Relaxed structures: Pnma TiSi(001) on F-43m GaP(110)

5 cells of TiSi(001) on 6 of GaP(110), with [100] along [1-1-2]; the film is strained by +3.8% and +2.4% in the plane and −1.3% along its normal. The learned potential PET-MAD placed the film on the substrate, for up to three pairs of terminations. DFT then relaxed up to 6 Å on each side of the interface, with the rest of the substrate held and the rest of the film rigid, and the same atoms of each slab alone.

The interface (60 Ga, 60 P, 50 Si and 50 Ti atoms), relaxed in r2SCAN+rVV10:
220
Lattice="3.8427 5.4344 0 -15.3709 10.8689 0 0 0 43.2" pbc="T T F"
P -0.006 1.202 6.548
P -7.692 6.637 6.548
P -3.849 6.637 6.548
P -0.006 6.637 6.548
P -11.534 12.071 6.548
P -7.692 12.071 6.548
Ga -1.927 2.338 7.148
Ga -9.613 7.773 7.148
Ga -5.77 7.773 7.148
Ga -1.927 7.773 7.148
Ga -13.455 13.207 7.148
Ga -9.613 13.207 7.148
Ga 0 0.001 8.597
Ga -7.686 5.435 8.597
Ga -3.843 5.435 8.597
Ga -0.001 5.435 8.597
Ga -11.529 10.87 8.597
Ga -7.686 10.87 8.597
P -5.766 4.078 8.683
P -1.923 4.078 8.683
P 1.919 4.078 8.683
P -13.452 9.512 8.683
P -9.609 9.512 8.683
P -5.766 9.512 8.683
P -0.001 1.336 10.575
Ga -1.92 2.704 10.612
P -7.686 6.77 10.575
P -3.843 6.77 10.575
P -0.001 6.77 10.575
Ga -9.606 8.138 10.612
Ga -5.763 8.138 10.612
Ga -1.92 8.138 10.612
P -11.529 12.204 10.575
P -7.686 12.204 10.575
Ga -13.448 13.572 10.612
Ga -9.606 13.572 10.612
Ga 0 0 12.511
P -5.764 4.076 12.511
P -1.921 4.076 12.511
P 1.921 4.076 12.511
Ga -7.685 5.434 12.511
Ga -3.843 5.434 12.511
Ga 0 5.434 12.511
P -13.45 9.51 12.511
P -9.607 9.51 12.511
P -5.764 9.51 12.511
Ga -11.528 10.869 12.511
Ga -7.685 10.869 12.511
P 0 1.359 14.432
Ga -1.921 2.717 14.432
Ga 1.921 2.717 14.432
P -7.685 6.793 14.432
P -3.843 6.793 14.432
P 0 6.793 14.432
Ga -9.607 8.152 14.432
Ga -5.764 8.152 14.432
Ga -1.921 8.152 14.432
P -11.528 12.227 14.432
P -7.685 12.227 14.432
Ga -9.607 13.586 14.432
Ga 0 0 16.353
P -5.764 4.076 16.353
P -1.921 4.076 16.353
P 1.921 4.076 16.353
Ga -7.685 5.434 16.353
Ga -3.843 5.434 16.353
Ga 0 5.434 16.353
P -13.45 9.51 16.353
P -9.607 9.51 16.353
P -5.764 9.51 16.353
Ga -11.528 10.869 16.353
Ga -7.685 10.869 16.353
P 0 1.359 18.275
Ga -1.921 2.717 18.275
Ga 1.921 2.717 18.275
P -7.685 6.793 18.275
P -3.843 6.793 18.275
P 0 6.793 18.275
Ga -9.607 8.152 18.275
Ga -5.764 8.152 18.275
Ga -1.921 8.152 18.275
P -11.528 12.227 18.275
P -7.685 12.227 18.275
Ga -9.607 13.586 18.275
Ga -3.897 10.823 20.13
P -1.921 4.026 20.217
P -5.756 4.128 20.189
P 1.908 4.103 20.202
Ga -3.791 5.437 20.232
Ga -0.043 5.444 20.208
P -5.766 9.413 20.241
P -13.424 9.512 20.176
P -9.599 9.555 20.164
Ga -11.517 10.885 20.199
Ga -7.634 10.852 20.196
Ga -11.517 16.277 20.158
P 0.039 1.376 22.025
P -7.809 6.799 21.972
Ga -9.56 13.491 22.005
Ga -1.982 2.639 22.14
P -0.113 6.797 22.139
Ga -5.77 7.939 22.137
Ga -9.634 8.286 22.122
Ga -1.976 8.292 22.148
P -11.517 12.234 22.128
P -7.606 12.202 22.125
Ga -13.404 13.583 22.102
P -3.749 6.745 22.234
Ga -4.312 10.768 23.715
P -13.099 9.384 23.921
Ga -15.179 10.86 23.853
P 1.946 4.138 23.994
Ga -0.096 5.324 24.004
Ga -7.548 10.788 24.033
P -5.841 4.403 24.088
P -5.856 9.094 24.134
P -9.61 9.678 24.078
P -1.882 3.691 24.208
Ga -11.418 11.275 24.318
Ga -3.144 6.065 24.478
Si -9.214 13.325 25.792
Ti -1.18 1.836 25.882
Ti -4.08 3.951 25.883
Si 0.103 6.837 25.911
Ti -10.412 8.293 25.943
Si -2.895 8.827 25.897
Si -5.883 11.246 25.908
Si 3.121 4.527 25.968
Ti -7.122 6.05 25.971
Ti -13.566 10.481 26.012
Ti -5.364 8.867 26.849
Si 1.256 1.976 26.861
Si -4.805 6.293 26.933
Si -7.957 8.428 26.889
Ti -8.358 11.061 26.921
Si -1.742 4.13 26.978
Ti 0.8 4.576 26.992
Ti -2.244 6.67 27.008
Si -11.01 10.582 26.959
Ti -11.481 13.133 26.979
Ti 3.719 5.46 28.33
Ti 0.693 7.587 28.305
Ti -2.359 9.78 28.296
Ti -5.473 11.963 28.316
Ti -8.574 14.126 28.262
Si -0.555 2.592 28.391
Si -3.619 4.742 28.387
Si -6.695 6.93 28.371
Si -9.778 9.105 28.383
Si -12.885 11.29 28.386
Si -4.793 9.621 29.312
Si -7.878 11.813 29.347
Si -10.962 13.976 29.348
Si 1.337 5.282 29.372
Si -1.72 7.457 29.367
Ti -7.387 9.224 29.433
Ti -10.475 11.397 29.44
Ti 1.818 2.703 29.458
Ti -1.253 4.872 29.481
Ti -4.313 7.044 29.452
Ti -7.264 6.144 30.748
Ti -1.115 1.793 30.758
Ti -4.19 3.973 30.759
Si 3.205 4.647 30.81
Si 0.131 6.821 30.81
Ti -10.334 8.314 30.756
Si -2.943 8.994 30.81
Ti -13.413 10.489 30.757
Si -6.018 11.168 30.81
Si -9.092 13.342 30.81
Si 1.283 1.93 31.841
Si -1.791 4.104 31.841
Si -4.865 6.277 31.841
Si -7.939 8.451 31.841
Si -11.013 10.625 31.841
Ti 0.811 4.529 31.914
Ti -2.263 6.703 31.914
Ti -5.338 8.877 31.914
Ti -8.412 11.05 31.914
Ti -11.486 13.224 31.914
Si -0.576 2.563 33.248
Si -3.65 4.737 33.248
Ti 3.743 5.409 33.213
Si -6.724 6.911 33.248
Ti 0.669 7.582 33.213
Si -9.798 9.084 33.248
Ti -2.405 9.756 33.213
Si -12.872 11.258 33.248
Ti -5.479 11.93 33.213
Ti -8.553 14.104 33.213
Ti 1.833 2.709 34.32
Ti -1.241 4.883 34.32
Si 1.356 5.295 34.303
Ti -4.315 7.057 34.32
Si -1.718 7.469 34.303
Ti -7.389 9.23 34.32
Si -4.792 9.643 34.303
Ti -10.463 11.404 34.32
Si -7.866 11.817 34.303
Si -10.94 13.99 34.303
Ti -1.082 1.85 35.634
Ti -4.156 4.024 35.634
Ti -7.23 6.198 35.634
Ti -10.304 8.371 35.634
Ti -13.378 10.545 35.634
Si 3.213 4.661 35.824
Si 0.139 6.835 35.824
Si -2.935 9.008 35.824
Si -6.01 11.182 35.824
Si -9.084 13.356 35.824
Ti 0.687 4.351 36.636
Ti -2.388 6.525 36.636
Ti -5.462 8.698 36.636
Ti -8.536 10.872 36.636
Ti -11.61 13.046 36.636
Si 1.253 1.892 36.723
Si -1.821 4.066 36.723
Si -4.896 6.239 36.723
Si -7.97 8.413 36.723
Si -11.044 10.587 36.723

The strained slab of Pnma TiSi(001) alone (50 Si and 50 Ti atoms), relaxed in r2SCAN+rVV10:
100
Lattice="3.8427 5.4344 0 -15.3709 10.8689 0 0 0 24" pbc="T T F"
Si 3.189 4.581 6.596
Si 0.115 6.755 6.596
Si -2.959 8.928 6.596
Si -6.033 11.102 6.596
Si -9.108 13.275 6.596
Ti -1.228 1.594 6.675
Ti -4.303 3.768 6.675
Ti -7.376 5.941 6.675
Ti -10.451 8.115 6.675
Ti -13.525 10.289 6.675
Si 1.272 1.869 7.475
Si -1.802 4.043 7.475
Si -4.876 6.217 7.475
Si -7.95 8.39 7.475
Si -11.024 10.564 7.475
Ti 0.851 4.534 7.688
Ti -2.223 6.708 7.688
Ti -5.298 8.882 7.688
Ti -8.371 11.055 7.689
Ti -11.446 13.23 7.688
Si -0.543 2.562 9.024
Si -3.617 4.736 9.024
Ti 3.779 5.414 9.011
Si -6.691 6.91 9.024
Ti 0.705 7.587 9.011
Si -9.766 9.084 9.024
Ti -2.369 9.761 9.011
Si -12.84 11.258 9.024
Ti -5.444 11.935 9.011
Ti -8.518 14.109 9.011
Ti 1.845 2.678 10.082
Ti -1.23 4.852 10.082
Si 1.365 5.26 10.062
Ti -4.304 7.025 10.082
Si -1.709 7.434 10.062
Ti -7.378 9.199 10.082
Si -4.784 9.608 10.062
Ti -10.452 11.373 10.082
Si -7.858 11.781 10.062
Si -10.932 13.955 10.062
Ti -1.098 1.778 11.419
Ti -4.172 3.951 11.419
Ti -7.246 6.125 11.419
Ti -10.32 8.299 11.419
Ti -13.395 10.473 11.419
Si 3.222 4.625 11.486
Si 0.147 6.799 11.486
Si -2.927 8.973 11.486
Si -6.001 11.146 11.486
Si -9.075 13.32 11.486
Si 1.3 1.908 12.516
Si -1.774 4.082 12.516
Si -4.848 6.256 12.516
Si -7.923 8.429 12.516
Si -10.997 10.603 12.516
Ti 0.828 4.507 12.589
Ti -2.247 6.681 12.589
Ti -5.321 8.855 12.589
Ti -8.395 11.029 12.589
Ti -11.469 13.202 12.589
Si -0.559 2.541 13.924
Si -3.633 4.715 13.924
Ti 3.76 5.387 13.888
Si -6.707 6.889 13.924
Ti 0.686 7.56 13.888
Si -9.782 9.062 13.924
Ti -2.388 9.734 13.888
Si -12.856 11.236 13.924
Ti -5.463 11.908 13.888
Ti -8.537 14.082 13.888
Ti 1.85 2.687 14.995
Ti -1.224 4.861 14.995
Si 1.373 5.273 14.978
Ti -4.299 7.035 14.995
Si -1.701 7.447 14.978
Ti -7.373 9.209 14.995
Si -4.775 9.621 14.978
Ti -10.447 11.382 14.995
Si -7.849 11.795 14.978
Si -10.924 13.969 14.978
Ti -1.065 1.828 16.31
Ti -4.139 4.002 16.31
Ti -7.213 6.176 16.31
Ti -10.288 8.35 16.31
Ti -13.362 10.524 16.31
Si 3.229 4.639 16.499
Si 0.155 6.813 16.499
Si -2.919 8.986 16.499
Si -5.993 11.16 16.499
Si -9.067 13.334 16.499
Ti 0.703 4.329 17.311
Ti -2.371 6.503 17.311
Ti -5.445 8.677 17.311
Ti -8.519 10.85 17.311
Ti -11.594 13.024 17.311
Si 1.27 1.87 17.398
Si -1.805 4.044 17.398
Si -4.879 6.218 17.398
Si -7.953 8.391 17.398
Si -11.027 10.565 17.398
